Crystal record: Cr3MnSn2 (P4mm)

Cr3MnSn2 was built from Cr3MnGa2 (P4mm; itself a constructed crystal) by replacing Ga by Sn.

How was it computed?
We optimised the atoms and lattice with plane-wave r2SCAN in our DFT code, keeping the symmetry. For comparison we relaxed it with the hybrid HSE06 (our DFT code) and PBEsol (our DFT code).

Computing times, on virtual CPUs of a shared AMD EPYC server
Method | k-points | One run
r2SCAN (our DFT code) | 12×12×4 | 61 s on 1 CPU
r2SCAN (VASP) | 12×12×4 | not given
PBEsol (our DFT code) | 12×12×4 | 40 s on 1 CPU
r2SCAN+SOC (VASP) | 12×12×4 | not given
rSCAN (VASP) | 12×12×4 | not given
HSE03 (our DFT code) | 10×10×3 | 48 s on 4 CPUs
HSE06 (our DFT code) | 10×10×3 | 53 s on 4 CPUs
One run is the wall time to compute the 6-atom cell from scratch, at fixed geometry with those k-points, plus any analysis of its bands, orbitals and charges, which differs between methods.

The properties listed below are for a state with no moment on Cr or Mn. The formation energy's elemental references include antiferromagnetic fcc Mn. HSE06 tends to make a metal's bands too wide and its moments too large, so a GGA is often nearer to measurement. The density of states is a broadened average over interpolated bands, and can be 20% or more from the value at the Fermi level itself.

Where are the atoms?
The crystal is tetragonal (P4mm). Its primitive cell in fractional coordinates:
a, b, c = 3.062, 3.062, 8.965 Å; α, β, γ = 90°, 90°, 90°
Cr 0 0 0.9962
Cr 0 0 0.3683
Cr 0.5 0.5 0.4976
Mn 0.5 0.5 0.8621
Sn 0 0 0.6831
Sn 0.5 0.5 0.1807

What does the calculation predict?
Property | Method and value
Formation energy (eV/atom) | r2SCAN gives 0.550, HSE06 gives 1.165, PBEsol gives 0.266
Volume per atom (Å³) | r2SCAN gives 14.01, HSE06 gives 13.81, PBEsol gives 13.80
Bulk modulus (GPa) | HSE06 gives 197, PBEsol gives 195
Density of states at E_F (states/eV per atom) | r2SCAN gives 0.94, HSE06 gives 0.61, PBEsol gives 1.02

It has no band gap in r2SCAN, and the states at the Fermi level are mainly Cr d and Mn d. It has none in HSE03 or HSE06 either. The machine-learned potential MACE-MPA-0 disagrees on the bulk modulus, giving 74 GPa. VdW-DF2 in the program VASP disagrees on the volume per atom, giving 15.35 Å³.

What is known of its stability?
At 0 K, r2SCAN finds no imaginary vibration at the zone centre. In r2SCAN it is unstable against its elements.